Relaxed crystal structures

YScS3 (Pnma), relaxed in r2SCAN:
{"group": "Pnma", "cell": {"a": 7.003, "b": 9.531, "c": 6.382}, "sites": [["Y", "4c", 0.0998, 0.25, 0.96], ["Sc", "4b", 0, 0, 0.5], ["S", "4c", 0.4525, 0.25, 0.143], ["S", "8d", 0.3151, 0.0707, 0.6766]]}

YScS3 (Cmcm), relaxed in r2SCAN:
{"group": "Cmcm", "cell": {"a": 3.72, "b": 12.111, "c": 9.191}, "sites": [["Y", "4c", 0, 0.2529, 0.25], ["Sc", "4a", 0, 0, 0], ["S", "4c", 0, 0.9141, 0.25], ["S", "8f", 0, 0.6413, 0.4364]]}

YAlS3 (Pnma), relaxed in r2SCAN:
{"group": "Pnma", "cell": {"a": 6.789, "b": 9.046, "c": 6.257}, "sites": [["Y", "4c", 0.1008, 0.25, 0.9644], ["Al", "4b", 0, 0, 0.5], ["S", "4c", 0.4714, 0.25, 0.1234], ["S", "8d", 0.3156, 0.0576, 0.6836]]}

LaScS3 (Pnma), relaxed in r2SCAN:
{"group": "Pnma", "cell": {"a": 8.117, "b": 3.951, "c": 13.512}, "sites": [["La", "4c", 0.0827, 0.25, 0.1734], ["Sc", "4c", 0.3396, 0.25, 0.9455], ["S", "4c", 0.1924, 0.25, 0.7835], ["S", "4c", 0.3412, 0.25, 0.5147], ["S", "4c", 0.4807, 0.25, 0.113]]}

YInS3 (Pnma), relaxed in r2SCAN:
{"group": "Pnma", "cell": {"a": 7.058, "b": 9.671, "c": 6.481}, "sites": [["Y", "4c", 0.1026, 0.25, 0.9569], ["In", "4b", 0, 0, 0.5], ["S", "4c", 0.4443, 0.25, 0.1549], ["S", "8d", 0.3203, 0.0737, 0.6786]]}

YScS3 (Fddd), relaxed in r2SCAN:
{"group": "Fddd", "origin": 1, "cell": {"a": 10.69, "b": 7.503, "c": 23.387}, "sites": [["Y", "16g", 0, 0, 0.0841], ["Sc", "16g", 0, 0, 0.2517], ["S", "16f", 0, 0.2467, 0], ["S", "32h", 0.9991, 0.2418, 0.1739]]}

YScS3 (R3c), relaxed in r2SCAN:
{"group": "R3c", "cell": {"a": 6.685, "c": 17.883}, "sites": [["Y", "6a", 0, 0, 0.29], ["Sc", "6a", 0, 0, -0.01], ["S", "18b", 0.0453, 0.3499, 0.0625]]}
